Crystal record: CuZrF6 (P21/c)

CuZrF6 was derived from CuGeF6 (P-1; itself a constructed crystal) by replacing Ge by Zr, then rearranging the Cu and Zr atoms into a pattern of space group P21/c.

How was it computed?
The geometry is from PBEsol (GPAW, 600 eV cutoff) under symmetry constraints. Single-point runs followed with r2SCAN (VASP). Values from the machine-learned potential SevenNet-l3i5 follow a separate relaxation.

Computing times, on virtual CPUs of a shared Intel Xeon server
Method | k-points | One run
PBEsol (GPAW) | 6×6×4 | 6.5 min on 8 CPUs
r2SCAN (VASP) | 6×6×4 | not given
TASK (VASP) | 6×6×4 | not given
HSE06 (VASP) | 3×3×2 | not given
SevenNet-l3i5 | n/a | under 1 s on 1 CPU
One run is the wall time to compute the 16-atom cell from scratch, at fixed geometry with those k-points, plus any analysis of its bands, orbitals and charges, which differs between methods.

A machine-learned potential finds that this structure, once disturbed, distorts and gains at least 73 meV per atom. The spins were started parallel, and another order may lie lower.

Where are the atoms?
{"space_group": "P21/c (No. 14)", "abc_angstrom": [8.084, 5.11, 5.476], "angles": [90, 100.01, 90], "sites": [["F", "4e", 0.2922, 0.1739, 0.0193], ["F", "4e", 0.5842, 0.176, 0.3356], ["F", "4e", 0.0577, 0.7537, 0.2684], ["Cu", "2a", 0, 0, 0], ["Zr", "2b", 0.5, 0, 0]]}

What does the calculation predict?
Property | PBEsol | SevenNet-l3i5 | r2SCAN
Band gap (eV) | 0.00 | n/a | 0.50
Formation energy (eV/atom) | −2.731 | −2.759 | n/a
Spin moment per atom (μB) | 0.05 | n/a | 0.13
Volume per atom (Å³) | 13.92 | 14.81 | n/a

It has no band gap in PBEsol, and the states at the Fermi level are mainly Cu d and F p. PBEsol+DMFT in the program w2dynamics has no result, as its Monte Carlo chains kept copper's hole in too low an orbital.

What is known of its stability?
At 0 K, SevenNet-l3i5 finds it unstable, with imaginary vibration at the zone centre (down to 103i cm⁻¹). In PBEsol another ordering, of space group P-1, lies 127 meV/atom lower.